Relaxed crystal structures

CoMn3O4 (Pm), relaxed in r2SCAN+U:
{"group": "Pm", "cell": {"a": 5.709, "b": 3.364, "c": 5.392, "beta": 90.6}, "sites": [["Co", "1a", 0.333, 0, 0], ["Mn", "1a", 0.6761, 0, 0.5012], ["Mn", "1b", 0.8332, 0.5, 0.0014], ["Mn", "1b", 0.1834, 0.5, 0.5033], ["O", "1a", 0.3402, 0, 0.3684], ["O", "1a", 0.6609, 0, 0.8815], ["O", "1b", 0.8438, 0.5, 0.3811], ["O", "1b", 0.1751, 0.5, 0.8853]]}

CoMn3O4 (Pm), relaxed in HSE06:
{"group": "Pm", "cell": {"a": 5.7, "b": 3.361, "c": 5.374, "beta": 90.56}, "sites": [["Co", "1a", 0.333, 0, 0], ["Mn", "1a", 0.6777, 0, 0.5014], ["Mn", "1b", 0.8328, 0.5, 0.0016], ["Mn", "1b", 0.1843, 0.5, 0.5029], ["O", "1a", 0.3418, 0, 0.3695], ["O", "1a", 0.6611, 0, 0.882], ["O", "1b", 0.8447, 0.5, 0.3818], ["O", "1b", 0.1753, 0.5, 0.8858]]}

CoMn3O4 (I-42m), relaxed in r2SCAN+U:
{"group": "I-42m", "cell": {"a": 4.651, "c": 9.52}, "sites": [["Co", "2a", 0, 0, 0], ["Mn", "2b", 0, 0, 0.5], ["Mn", "4d", 0, 0.5, 0.25], ["O", "8i", 0.2444, 0.2444, 0.1226]]}
